Relaxed surfaces of CuSiO3 (R-3)

Miller indices refer to the conventional cell with roughly a = 14.4 Å, c = 7.7 Å. A slab's termination, or an adsorbate's site, needn't be the most stable one. Unless it was free, the lattice is the bulk crystal's, which may come from another functional.

A (10-11) slab (24 Cu, 72 O and 24 Si atoms), relaxed in r2SCAN:
120
Lattice="9.8128 0 0 0 14.4596 0 0 0 26.8296" pbc="T T F"
O 0.312 1.918 7.558
O 5.218 9.148 7.558
O 7.38 4.331 7.681
O 2.473 11.561 7.681
Cu 5.564 3.591 7.758
Cu 0.657 10.821 7.758
O 3.878 3.016 7.934
Cu 8.836 3.128 7.905
O 8.784 10.246 7.934
Cu 3.929 10.358 7.905
O 6.865 7.04 8.149
O 1.959 14.27 8.15
Si 1.049 1.074 8.716
Si 6.928 5.539 8.737
Si 5.956 8.304 8.716
Si 2.022 12.769 8.737
O 5.398 5.034 8.969
O 0.491 12.264 8.968
Si 3.469 2.791 9.479
Si 8.375 10.021 9.479
O 2.069 1.986 9.597
O 6.976 9.216 9.597
O 9.734 0.418 9.726
O 4.828 7.648 9.726
O 8.937 3.103 9.808
O 4.031 10.332 9.808
Cu 4.046 5.878 9.898
Cu 8.952 13.108 9.898
O 7.735 5.435 10.131
O 2.828 12.664 10.131
O 4.688 1.923 10.154
O 9.595 9.153 10.154
O 0.467 5.38 10.319
O 5.373 12.61 10.319
O 3.3 4.16 10.396
O 8.206 11.389 10.396
Cu 8.271 1.425 10.473
Cu 3.365 8.655 10.473
Si 8.961 4.498 10.655
O 2.642 6.883 10.686
Si 4.055 11.728 10.655
O 7.548 14.113 10.686
Si 1.329 6.249 11.385
Si 6.236 13.479 11.386
O 6.939 2.306 11.537
O 2.032 9.536 11.537
Si 5.377 1.802 11.611
Si 0.471 9.031 11.611
O 5.346 0.222 12.017
O 0.439 7.452 12.017
O 8.934 4.137 12.242
O 4.028 11.367 12.242
Cu 3.302 4.145 12.331
Cu 8.209 11.375 12.331
O 4.546 2.732 12.642
O 1.751 5.23 12.58
O 9.453 9.962 12.642
O 6.657 12.46 12.581
Cu 7.826 2.851 13.16
Cu 2.92 10.081 13.16
Cu 0.443 4.379 13.669
Cu 5.349 11.609 13.669
O 6.518 1.999 14.249
O 3.723 4.498 14.188
O 1.612 9.229 14.249
O 8.63 11.728 14.187
Cu 4.967 3.085 14.499
Cu 0.06 10.315 14.499
O 9.148 3.093 14.587
O 4.241 10.322 14.587
O 2.923 7.008 14.813
O 7.83 14.237 14.812
Si 2.892 5.428 15.219
Si 7.799 12.658 15.218
O 1.33 4.924 15.292
O 6.237 12.153 15.292
Si 6.94 0.98 15.444
Si 2.033 8.21 15.444
O 5.627 0.347 16.143
O 0.721 7.577 16.144
Si 9.121 2.732 16.174
Si 4.214 9.961 16.174
O 4.97 3.07 16.434
Cu 9.81 5.805 16.357
O 0.063 10.3 16.434
Cu 4.904 13.034 16.357
O 7.802 1.849 16.51
O 2.895 9.079 16.511
O 0.534 1.795 16.698
O 3.581 5.307 16.676
O 5.44 9.025 16.699
O 8.487 12.537 16.675
Cu 4.224 1.352 16.931
Cu 9.13 8.582 16.931
O 9.145 4.127 17.022
O 4.238 11.357 17.022
O 8.348 6.812 17.104
O 3.441 14.042 17.104
O 6.2 5.244 17.233
O 1.294 12.473 17.232
Si 4.8 4.438 17.351
Si 9.707 11.668 17.351
O 2.872 2.196 17.861
O 7.778 9.426 17.861
Si 1.341 1.691 18.093
Si 7.22 6.156 18.114
Si 6.247 8.921 18.093
Si 2.313 13.385 18.114
O 1.404 0.189 18.68
O 6.31 7.419 18.681
Cu 9.246 4.102 18.925
O 4.392 4.214 18.896
Cu 4.34 11.332 18.925
O 9.298 11.444 18.896
O 0.889 2.899 19.149
Cu 2.705 3.639 19.072
O 5.796 10.129 19.149
Cu 7.612 10.869 19.072
O 7.957 5.312 19.272
O 3.051 12.541 19.272

A (10-11) slab with OH added as an adsorbate (24 Cu, 1 H, 73 O and 24 Si atoms, net moment 1 μB), relaxed in r2SCAN with the first 60 atoms held:
122
Lattice="9.8128 0 0 0 14.4596 0 0 0 26.8296" pbc="T T F"
O 0.312 1.918 6.308
O 5.218 9.148 6.308
O 7.38 4.331 6.431
O 2.473 11.561 6.431
Cu 5.564 3.591 6.508
Cu 0.657 10.821 6.508
O 3.878 3.016 6.684
Cu 8.836 3.128 6.655
O 8.784 10.246 6.684
Cu 3.929 10.358 6.655
O 6.865 7.04 6.899
O 1.959 14.27 6.9
Si 1.049 1.074 7.466
Si 6.928 5.539 7.487
Si 5.956 8.304 7.466
Si 2.022 12.769 7.487
O 5.398 5.034 7.719
O 0.491 12.264 7.718
Si 3.469 2.791 8.229
Si 8.375 10.021 8.229
O 2.069 1.986 8.347
O 6.976 9.216 8.347
O 9.734 0.418 8.476
O 4.828 7.648 8.476
O 8.937 3.103 8.558
Cu 4.046 5.878 8.648
O 4.031 10.332 8.558
Cu 8.952 13.108 8.648
O 4.688 1.923 8.904
O 7.735 5.435 8.881
O 9.595 9.153 8.904
O 2.828 12.664 8.881
O 3.3 4.16 9.146
O 0.467 5.38 9.069
O 8.206 11.389 9.146
O 5.373 12.61 9.069
Cu 8.271 1.425 9.223
Cu 3.365 8.655 9.223
Si 8.961 4.498 9.405
O 2.642 6.883 9.436
Si 4.055 11.728 9.405
O 7.548 14.113 9.436
Si 1.329 6.249 10.135
Si 6.236 13.479 10.136
O 6.939 2.306 10.287
O 2.032 9.536 10.287
Si 5.377 1.802 10.361
Si 0.471 9.031 10.361
O 5.346 0.222 10.767
O 0.439 7.452 10.767
O 8.934 4.137 10.992
O 4.028 11.367 10.992
Cu 3.302 4.145 11.081
Cu 8.209 11.375 11.081
O 1.751 5.23 11.33
O 6.657 12.46 11.331
O 4.546 2.732 11.392
O 9.453 9.962 11.392
Cu 7.826 2.851 11.91
Cu 2.92 10.081 11.91
Cu 0.447 4.378 12.423
Cu 5.349 11.611 12.422
O 3.737 4.511 12.925
O 8.628 11.734 12.932
O 6.52 2.012 13.024
O 1.604 9.238 12.992
Cu 0.051 10.311 13.241
Cu 4.959 3.084 13.253
O 9.149 3.1 13.344
O 4.237 10.327 13.338
O 2.911 7.024 13.527
O 7.823 14.241 13.571
Si 2.901 5.449 13.944
O 1.352 4.915 14.045
O 6.24 12.157 14.047
Si 7.803 12.66 13.97
Si 6.949 0.989 14.215
Si 2.02 8.213 14.183
O 5.635 0.362 14.926
Si 9.15 2.735 14.934
O 0.712 7.563 14.874
Si 4.207 9.959 14.923
Cu 9.809 5.789 15.102
Cu 4.914 13.035 15.115
O 4.901 3.067 15.195
O 0.04 10.265 15.165
O 7.837 1.841 15.275
O 2.885 9.078 15.253
O 0.593 1.787 15.402
O 3.625 5.371 15.388
O 5.428 9.015 15.444
O 8.509 12.531 15.419
Cu 9.103 8.55 15.648
Cu 4.237 1.348 15.753
O 9.175 4.115 15.798
O 8.291 6.788 15.773
O 4.247 11.352 15.776
O 1.326 12.392 15.941
O 3.448 14.023 15.874
Si 4.755 4.438 16.109
O 6.203 5.148 16.125
Si 9.714 11.632 16.084
O 7.773 9.406 16.595
Si 1.321 1.596 16.83
O 2.878 2.114 16.778
Si 6.243 8.907 16.834
Si 2.314 13.315 16.845
Si 7.243 6.152 16.882
O 1.347 0.09 17.38
O 6.298 7.406 17.415
O 4.222 4.215 17.626
O 9.312 11.415 17.63
Cu 2.528 3.64 17.746
Cu 9.402 4.238 17.718
Cu 4.346 11.302 17.681
Cu 7.626 10.842 17.819
O 0.836 2.784 17.876
O 5.805 10.111 17.898
O 8.077 5.429 18.046
O 3.039 12.492 18.022
H 2.32 5.84 18.413
O 1.739 5.071 18.462

A (10-11) slab with OH added as an adsorbate (24 Cu, 1 H, 73 O and 24 Si atoms, net moment 1 μB), relaxed in r2SCAN with the first 60 atoms held:
122
Lattice="9.8128 0 0 0 14.4596 0 0 0 26.8296" pbc="T T F"
O 0.312 1.918 6.308
O 5.218 9.148 6.308
O 7.38 4.331 6.431
O 2.473 11.561 6.431
Cu 5.564 3.591 6.508
Cu 0.657 10.821 6.508
O 3.878 3.016 6.684
Cu 8.836 3.128 6.655
O 8.784 10.246 6.684
Cu 3.929 10.358 6.655
O 6.865 7.04 6.899
O 1.959 14.27 6.9
Si 1.049 1.074 7.466
Si 6.928 5.539 7.487
Si 5.956 8.304 7.466
Si 2.022 12.769 7.487
O 5.398 5.034 7.719
O 0.491 12.264 7.718
Si 3.469 2.791 8.229
Si 8.375 10.021 8.229
O 2.069 1.986 8.347
O 6.976 9.216 8.347
O 9.734 0.418 8.476
O 4.828 7.648 8.476
O 8.937 3.103 8.558
Cu 4.046 5.878 8.648
O 4.031 10.332 8.558
Cu 8.952 13.108 8.648
O 4.688 1.923 8.904
O 7.735 5.435 8.881
O 9.595 9.153 8.904
O 2.828 12.664 8.881
O 3.3 4.16 9.146
O 0.467 5.38 9.069
O 8.206 11.389 9.146
O 5.373 12.61 9.069
Cu 8.271 1.425 9.223
Cu 3.365 8.655 9.223
Si 8.961 4.498 9.405
O 2.642 6.883 9.436
Si 4.055 11.728 9.405
O 7.548 14.113 9.436
Si 1.329 6.249 10.135
Si 6.236 13.479 10.136
O 6.939 2.306 10.287
O 2.032 9.536 10.287
Si 5.377 1.802 10.361
Si 0.471 9.031 10.361
O 5.346 0.222 10.767
O 0.439 7.452 10.767
O 8.934 4.137 10.992
O 4.028 11.367 10.992
Cu 3.302 4.145 11.081
Cu 8.209 11.375 11.081
O 1.751 5.23 11.33
O 6.657 12.46 11.331
O 4.546 2.732 11.392
O 9.453 9.962 11.392
Cu 7.826 2.851 11.91
Cu 2.92 10.081 11.91
Cu 0.426 4.41 12.43
Cu 5.351 11.608 12.417
O 3.712 4.479 12.942
O 8.637 11.725 12.937
O 6.526 1.984 12.992
O 1.616 9.216 12.997
Cu 4.973 3.075 13.242
Cu 0.067 10.31 13.247
O 4.237 10.327 13.331
O 9.074 3.205 13.385
O 2.926 6.989 13.567
O 7.849 14.234 13.569
Si 2.889 5.411 13.977
O 6.245 12.147 14.038
Si 7.807 12.653 13.97
O 1.324 4.912 14.062
Si 6.952 0.974 14.194
Si 2.041 8.198 14.193
O 5.643 0.333 14.888
O 0.73 7.567 14.897
Si 4.214 9.964 14.916
Si 9.09 2.77 14.954
Cu 0.004 5.793 15.134
Cu 4.907 13.029 15.092
O 4.998 3.059 15.166
O 0.077 10.298 15.181
O 7.795 1.852 15.271
O 2.905 9.07 15.255
O 0.538 1.828 15.371
O 3.576 5.281 15.433
O 5.452 9.038 15.426
O 8.487 12.525 15.43
Cu 4.241 1.347 15.657
Cu 9.136 8.586 15.665
O 8.345 6.819 15.805
O 4.231 11.359 15.764
O 3.44 14.045 15.811
O 9.119 4.123 15.885
O 6.2 5.244 15.925
O 1.296 12.474 15.975
Si 4.813 4.42 16.087
Si 9.714 11.664 16.101
O 2.889 2.221 16.548
O 7.785 9.425 16.605
Si 1.356 1.721 16.757
Si 7.212 6.163 16.796
Si 6.249 8.929 16.825
Si 2.316 13.405 16.835
O 1.406 0.225 17.363
O 6.304 7.415 17.385
O 4.433 4.191 17.635
O 9.307 11.433 17.645
Cu 4.338 11.348 17.666
O 0.924 2.948 17.79
Cu 2.729 3.645 17.805
Cu 9.334 4.212 17.759
Cu 7.618 10.866 17.818
O 5.794 10.133 17.883
O 7.931 5.337 17.987
O 3.061 12.578 18.001
O 9.753 4.526 19.446
H 9.072 5.158 19.721

A (10-11) slab with OH added as an adsorbate (24 Cu, 1 H, 73 O and 24 Si atoms, net moment 1 μB), relaxed in r2SCAN with the first 60 atoms held:
122
Lattice="9.8128 0 0 0 14.4596 0 0 0 26.8296" pbc="T T F"
O 0.312 1.918 6.308
O 5.218 9.148 6.308
O 7.38 4.331 6.431
O 2.473 11.561 6.431
Cu 5.564 3.591 6.508
Cu 0.657 10.821 6.508
O 3.878 3.016 6.684
Cu 8.836 3.128 6.655
O 8.784 10.246 6.684
Cu 3.929 10.358 6.655
O 6.865 7.04 6.899
O 1.959 14.27 6.9
Si 1.049 1.074 7.466
Si 6.928 5.539 7.487
Si 5.956 8.304 7.466
Si 2.022 12.769 7.487
O 5.398 5.034 7.719
O 0.491 12.264 7.718
Si 3.469 2.791 8.229
Si 8.375 10.021 8.229
O 2.069 1.986 8.347
O 6.976 9.216 8.347
O 9.734 0.418 8.476
O 4.828 7.648 8.476
O 8.937 3.103 8.558
Cu 4.046 5.878 8.648
O 4.031 10.332 8.558
Cu 8.952 13.108 8.648
O 4.688 1.923 8.904
O 7.735 5.435 8.881
O 9.595 9.153 8.904
O 2.828 12.664 8.881
O 3.3 4.16 9.146
O 0.467 5.38 9.069
O 8.206 11.389 9.146
O 5.373 12.61 9.069
Cu 8.271 1.425 9.223
Cu 3.365 8.655 9.223
Si 8.961 4.498 9.405
O 2.642 6.883 9.436
Si 4.055 11.728 9.405
O 7.548 14.113 9.436
Si 1.329 6.249 10.135
Si 6.236 13.479 10.136
O 6.939 2.306 10.287
O 2.032 9.536 10.287
Si 5.377 1.802 10.361
Si 0.471 9.031 10.361
O 5.346 0.222 10.767
O 0.439 7.452 10.767
O 8.934 4.137 10.992
O 4.028 11.367 10.992
Cu 3.302 4.145 11.081
Cu 8.209 11.375 11.081
O 1.751 5.23 11.33
O 6.657 12.46 11.331
O 4.546 2.732 11.392
O 9.453 9.962 11.392
Cu 7.826 2.851 11.91
Cu 2.92 10.081 11.91
Cu 0.434 4.392 12.421
Cu 5.354 11.605 12.416
O 3.696 4.465 12.947
O 6.523 1.979 13.008
O 1.621 9.248 13.02
O 8.595 11.699 12.961
Cu 0.043 10.292 13.241
Cu 4.968 3.072 13.257
O 9.125 3.124 13.334
O 4.286 10.285 13.304
O 2.879 6.982 13.511
O 7.837 14.213 13.616
Si 2.872 5.416 13.962
Si 7.77 12.629 14.001
O 1.306 4.928 14.057
O 6.202 12.155 14.063
Si 6.945 0.972 14.219
Si 2.052 8.203 14.186
O 5.638 0.347 14.935
Si 9.109 2.768 14.921
O 0.731 7.614 14.93
Si 4.31 9.966 14.901
Cu 9.797 5.838 15.118
O 4.977 3.098 15.196
O 3.027 8.989 15.224
O 0.071 10.265 15.17
Cu 4.89 13.024 15.167
O 7.813 1.859 15.268
O 0.552 1.861 15.42
O 3.579 5.338 15.413
O 5.633 9.213 15.464
O 8.455 12.461 15.464
Cu 4.242 1.373 15.716
Cu 9.103 8.604 15.732
O 9.109 4.166 15.765
O 4.127 11.355 15.75
O 1.292 12.557 15.81
O 8.337 6.866 15.86
O 3.466 14.07 15.917
O 6.194 5.298 15.994
Si 9.775 11.672 16.03
Si 4.803 4.476 16.101
O 2.874 2.206 16.638
Si 1.329 1.726 16.829
O 7.795 9.303 16.833
Si 2.265 13.409 16.822
Si 7.192 6.232 16.888
Si 6.013 9.026 17.077
H 3.684 8.545 17.178
O 1.344 0.208 17.378
O 6.273 7.451 17.475
O 4.375 4.257 17.642
Cu 3.747 10.957 17.609
O 9.548 11.364 17.597
Cu 9.229 4.147 17.668
O 4.299 9.112 17.663
Cu 2.693 3.67 17.817
Cu 7.89 10.794 17.811
O 0.873 2.933 17.883
O 7.96 5.371 18.02
O 6.19 10.392 18.038
O 2.867 12.486 17.989

A (10-11) slab (24 Cu, 72 O and 24 Si atoms), relaxed in HSE06+D4 with the first 60 atoms held:
120
Lattice="9.8128 0 0 0 14.4596 0 0 0 26.8296" pbc="T T F"
O 0.312 1.918 6.308
O 5.218 9.148 6.308
O 7.38 4.331 6.431
O 2.473 11.561 6.431
Cu 5.564 3.591 6.508
Cu 0.657 10.821 6.508
O 3.878 3.016 6.684
Cu 8.836 3.128 6.655
O 8.784 10.246 6.684
Cu 3.929 10.358 6.655
O 6.865 7.04 6.899
O 1.959 14.27 6.9
Si 1.049 1.074 7.466
Si 6.928 5.539 7.487
Si 5.956 8.304 7.466
Si 2.022 12.769 7.487
O 5.398 5.034 7.719
O 0.491 12.264 7.718
Si 3.469 2.791 8.229
Si 8.375 10.021 8.229
O 2.069 1.986 8.347
O 6.976 9.216 8.347
O 9.734 0.418 8.476
O 4.828 7.648 8.476
O 8.937 3.103 8.558
Cu 4.046 5.878 8.648
O 4.031 10.332 8.558
Cu 8.952 13.108 8.648
O 4.688 1.923 8.904
O 7.735 5.435 8.881
O 9.595 9.153 8.904
O 2.828 12.664 8.881
O 3.3 4.16 9.146
O 0.467 5.38 9.069
O 8.206 11.389 9.146
O 5.373 12.61 9.069
Cu 8.271 1.425 9.223
Cu 3.365 8.655 9.223
Si 8.961 4.498 9.405
O 2.642 6.883 9.436
Si 4.055 11.728 9.405
O 7.548 14.113 9.436
Si 1.329 6.249 10.135
Si 6.236 13.479 10.136
O 6.939 2.306 10.287
O 2.032 9.536 10.287
Si 5.377 1.802 10.361
Si 0.471 9.031 10.361
O 5.346 0.222 10.767
O 0.439 7.452 10.767
O 8.934 4.137 10.992
O 4.028 11.367 10.992
Cu 3.302 4.145 11.081
Cu 8.209 11.375 11.081
O 1.751 5.23 11.33
O 6.657 12.46 11.331
O 4.546 2.732 11.392
O 9.453 9.962 11.392
Cu 7.826 2.851 11.91
Cu 2.92 10.081 11.91
Cu 0.444 4.372 12.412
Cu 5.35 11.601 12.413
O 3.725 4.515 12.932
O 8.631 11.745 12.931
O 6.521 2.008 13.006
O 1.615 9.238 13.006
Cu 4.966 3.098 13.238
Cu 0.059 10.328 13.238
O 9.154 3.082 13.323
O 4.247 10.311 13.324
O 2.923 7.016 13.557
O 7.829 14.246 13.556
O 1.326 4.941 14.027
Si 2.884 5.437 13.955
O 6.233 12.17 14.027
Si 7.791 12.667 13.955
Si 6.939 0.985 14.191
Si 2.033 8.215 14.191
O 5.635 0.353 14.894
Si 9.12 2.731 14.906
O 0.728 7.583 14.894
Si 4.213 9.961 14.906
Cu 9.8 5.816 15.093
Cu 4.894 13.046 15.093
O 4.958 3.087 15.167
O 0.051 10.317 15.167
O 7.806 1.851 15.254
O 2.899 9.081 15.254
O 0.531 1.794 15.423
O 3.558 5.31 15.418
O 5.437 9.024 15.424
O 8.465 12.54 15.418
Cu 4.23 1.358 15.678
O 9.144 4.12 15.75
Cu 9.136 8.588 15.678
O 4.238 11.35 15.75
O 8.342 6.812 15.846
O 3.435 14.042 15.846
O 6.184 5.265 15.942
O 1.278 12.494 15.942
Si 4.794 4.451 16.074
Si 9.7 11.681 16.074
O 2.85 2.193 16.595
O 7.756 9.423 16.595
Si 1.327 1.692 16.819
Si 7.204 6.161 16.836
Si 6.234 8.921 16.82
Si 2.298 13.391 16.836
O 1.385 0.192 17.406
O 6.291 7.422 17.407
Cu 9.2 4.086 17.646
O 4.389 4.226 17.619
Cu 4.294 11.316 17.646
O 9.295 11.456 17.618
Cu 2.713 3.635 17.783
Cu 7.619 10.865 17.783
O 0.874 2.909 17.866
O 5.781 10.139 17.866
O 7.923 5.306 17.994
O 3.017 12.536 17.994

A (10-11) slab with OH added as an adsorbate (24 Cu, 1 H, 73 O and 24 Si atoms, net moment 1 μB), relaxed in HSE06+D4 with the first 60 atoms held:
122
Lattice="9.8128 0 0 0 14.4596 0 0 0 26.8296" pbc="T T F"
O 0.312 1.918 6.308
O 5.218 9.148 6.308
O 7.38 4.331 6.431
O 2.473 11.561 6.431
Cu 5.564 3.591 6.508
Cu 0.657 10.821 6.508
O 3.878 3.016 6.684
Cu 8.836 3.128 6.655
O 8.784 10.246 6.684
Cu 3.929 10.358 6.655
O 6.865 7.04 6.899
O 1.959 14.27 6.9
Si 1.049 1.074 7.466
Si 6.928 5.539 7.487
Si 5.956 8.304 7.466
Si 2.022 12.769 7.487
O 5.398 5.034 7.719
O 0.491 12.264 7.718
Si 3.469 2.791 8.229
Si 8.375 10.021 8.229
O 2.069 1.986 8.347
O 6.976 9.216 8.347
O 9.734 0.418 8.476
O 4.828 7.648 8.476
O 8.937 3.103 8.558
Cu 4.046 5.878 8.648
O 4.031 10.332 8.558
Cu 8.952 13.108 8.648
O 4.688 1.923 8.904
O 7.735 5.435 8.881
O 9.595 9.153 8.904
O 2.828 12.664 8.881
O 3.3 4.16 9.146
O 0.467 5.38 9.069
O 8.206 11.389 9.146
O 5.373 12.61 9.069
Cu 8.271 1.425 9.223
Cu 3.365 8.655 9.223
Si 8.961 4.498 9.405
O 2.642 6.883 9.436
Si 4.055 11.728 9.405
O 7.548 14.113 9.436
Si 1.329 6.249 10.135
Si 6.236 13.479 10.136
O 6.939 2.306 10.287
O 2.032 9.536 10.287
Si 5.377 1.802 10.361
Si 0.471 9.031 10.361
O 5.346 0.222 10.767
O 0.439 7.452 10.767
O 8.934 4.137 10.992
O 4.028 11.367 10.992
Cu 3.302 4.145 11.081
Cu 8.209 11.375 11.081
O 1.751 5.23 11.33
O 6.657 12.46 11.331
O 4.546 2.732 11.392
O 9.453 9.962 11.392
Cu 7.826 2.851 11.91
Cu 2.92 10.081 11.91
Cu 0.447 4.37 12.415
Cu 5.35 11.603 12.413
O 3.739 4.528 12.915
O 8.631 11.75 12.925
O 6.526 2.024 13.038
O 1.609 9.251 13.006
Cu 4.953 3.092 13.241
Cu 0.049 10.324 13.233
O 9.164 3.08 13.327
O 4.249 10.312 13.319
O 2.909 7.035 13.507
O 7.824 14.25 13.557
Si 2.891 5.462 13.922
O 1.347 4.935 14.025
O 6.236 12.176 14.029
Si 7.795 12.67 13.953
Si 6.957 0.993 14.214
Si 2.026 8.219 14.181
O 5.654 0.368 14.937
Si 9.165 2.731 14.914
O 0.73 7.569 14.882
Si 4.217 9.957 14.9
Cu 9.808 5.8 15.095
Cu 4.908 13.048 15.103
O 4.88 3.079 15.175
O 2.905 9.072 15.248
O 0.029 10.284 15.153
O 7.861 1.833 15.269
O 0.616 1.798 15.38
O 3.605 5.383 15.369
O 5.448 9.025 15.41
O 8.483 12.535 15.409
Cu 9.122 8.553 15.659
O 4.247 11.345 15.747
Cu 4.248 1.35 15.752
O 9.181 4.108 15.77
O 8.296 6.784 15.778
O 1.309 12.424 15.894
O 3.443 14.029 15.864
Si 4.744 4.451 16.07
O 6.185 5.165 16.067
Si 9.707 11.65 16.055
O 7.767 9.391 16.603
Si 1.324 1.605 16.816
O 2.877 2.116 16.785
Si 6.237 8.906 16.81
Si 2.299 13.325 16.814
Si 7.222 6.15 16.851
O 1.335 0.099 17.36
O 6.272 7.403 17.384
O 4.211 4.222 17.588
Cu 4.298 11.283 17.646
O 9.312 11.435 17.602
Cu 2.529 3.656 17.698
Cu 9.334 4.204 17.688
O 0.841 2.81 17.843
Cu 7.637 10.838 17.783
O 5.792 10.123 17.86
O 8.014 5.395 18.019
O 3.003 12.484 17.987
O 1.795 5.119 18.351
H 2.442 5.829 18.351
